Relaxed crystal structures

Cu2O(SeO3) (Cc), relaxed in r2SCAN+U:
{"group": "Cc", "cell": {"a": 7.598, "b": 8.108, "c": 6.741, "beta": 123.52}, "sites": [["Cu", "4a", 0, -0.0054, 0], ["Cu", "4a", 0.2459, 0.2513, 0.5039], ["Se", "4a", 0.016, 0.601, 0.3058], ["O", "4a", 0.0019, 0.1317, 0.242], ["O", "4a", 0.8021, 0.4709, 0.1484], ["O", "4a", 0.1974, 0.4588, 0.323], ["O", "4a", 0.9929, 0.729, 0.1018]]}

CuPtO2 (I4122), relaxed in r2SCAN+U:
{"group": "I4_122", "cell": {"a": 4.248, "c": 10.501}, "sites": [["Cu", "4a", 0, 0, 0], ["Pt", "4b", 0, 0, 0.5], ["O", "8f", 0.2402, 0.25, 0.125]]}
